Relaxed surfaces of CaNi3Zn2 (Cmmm)

Miller indices refer to the conventional cell with roughly a = 5.1 Å, b = 8.7 Å, c = 4.0 Å. A slab's termination, or an adsorbate's site, needn't be the most stable one. Unless it was free, the lattice is the bulk crystal's, which may come from another functional.

A (110) slab (8 Ca, 24 Ni and 16 Zn atoms), relaxed in r2SCAN:
48
Lattice="6.3667 0 0 1.4425 6.2011 0 0 0 32.6881" pbc="T T F"
Zn 3.211 0.048 7.652
Ca 1.434 5.902 7.664
Ni 1.971 1.539 9.127
Ni 5.807 4.649 9.182
Zn 6.037 2.248 9.566
Ni 4.096 0.707 9.771
Ni 1.565 3.777 9.797
Zn 3.545 5.356 9.754
Ni 3.763 2.989 10.257
Ni 7.658 6.076 10.424
Ca 1.817 1.454 11.915
Zn 4.987 1.48 11.904
Zn 2.539 4.498 11.932
Ca 5.709 4.519 11.947
Ni 7.688 6.113 13.414
Ni 3.767 2.986 13.489
Zn 3.958 0.598 14.129
Ni 5.904 2.156 14.135
Zn 1.481 3.722 14.142
Ni 3.437 5.263 14.134
Ni 1.674 1.327 14.812
Ni 5.558 4.416 14.841
Zn 6.811 2.87 16.342
Zn 4.339 5.983 16.346
Ca 7.531 5.982 16.33
Ca 3.619 2.871 16.358
Ni 5.592 4.437 17.847
Ni 1.666 1.326 17.876
Zn 3.302 5.132 18.546
Ni 3.803 0.496 18.553
Zn 5.749 2.054 18.559
Ni 1.346 3.59 18.554
Ni 7.382 5.868 19.199
Ni 3.462 2.74 19.274
Ca 5.441 4.334 20.742
Ca 1.523 1.198 20.773
Zn 4.72 1.172 20.784
Zn 2.244 4.355 20.757
Ni 3.492 2.778 22.264
Ni 7.386 5.864 22.431
Ni 5.611 1.946 22.917
Zn 1.237 3.498 22.934
Ni 3.218 5.076 22.891
Zn 3.67 0.404 23.123
Ni 5.342 4.205 23.506
Ni 1.37 1.114 23.561
Zn 6.496 2.605 25.036
Ca 3.349 2.952 25.024

A (010) slab (4 Ca, 12 Ni and 8 Zn atoms), relaxed in r2SCAN with the first 12 atoms held:
24
Lattice="3.9592 0 0 0 5.1629 0 0 0 30.7439" pbc="T T F"
Ni 0 2.581 11.776
Zn 1.98 1.291 12.57
Zn 1.98 3.872 12.57
Ni 0 0 13.364
Ni 1.98 0 14.703
Ca 0 2.581 14.703
Ni 0 0 16.041
Zn 1.98 1.291 16.836
Zn 1.98 3.872 16.836
Ni 0 2.581 17.63
Ca 0 0 18.968
Ni 1.98 2.581 18.968
Ni 0 0 7.884
Zn 1.98 1.299 8.289
Zn 1.98 3.864 8.289
Ni 0 2.581 8.994
Ni 1.98 2.581 10.432
Ca 0 0 10.472
Ni 0 2.581 20.329
Zn 1.98 1.308 21.1
Zn 1.98 3.855 21.1
Ni 0 0 21.885
Ni 1.98 0 23.105
Ca 0 2.581 23.316

A (100) slab (5 Ca, 15 Ni and 10 Zn atoms), relaxed in r2SCAN:
30
Lattice="3.9592 0 0 0 8.5312 0 0 0 27.9272" pbc="T T F"
Zn 1.98 2.372 7.558
Ni 0 2.957 8.804
Ca 0 8.511 8.756
Ni 1.98 4.268 9.024
Ni 0 5.469 9.065
Zn 1.98 6.445 10.031
Zn 1.98 2.105 10.1
Ni 0 1.306 11.337
Ni 0 7.194 11.306
Ca 0 4.243 11.439
Ni 1.98 8.518 11.362
Zn 1.98 2.094 12.678
Zn 1.98 6.408 12.665
Ni 0 2.898 13.964
Ni 1.98 4.255 13.964
Ni 0 5.592 13.964
Ca 0 8.508 13.964
Zn 1.98 2.094 15.249
Zn 1.98 6.408 15.262
Ca 0 4.243 16.488
Ni 0 1.306 16.591
Ni 0 7.194 16.622
Ni 1.98 8.518 16.565
Zn 1.98 2.105 17.828
Zn 1.98 6.445 17.897
Ni 1.98 4.268 18.903
Ni 0 5.469 18.863
Ni 0 2.957 19.124
Ca 0 8.511 19.172
Zn 1.98 2.372 20.37
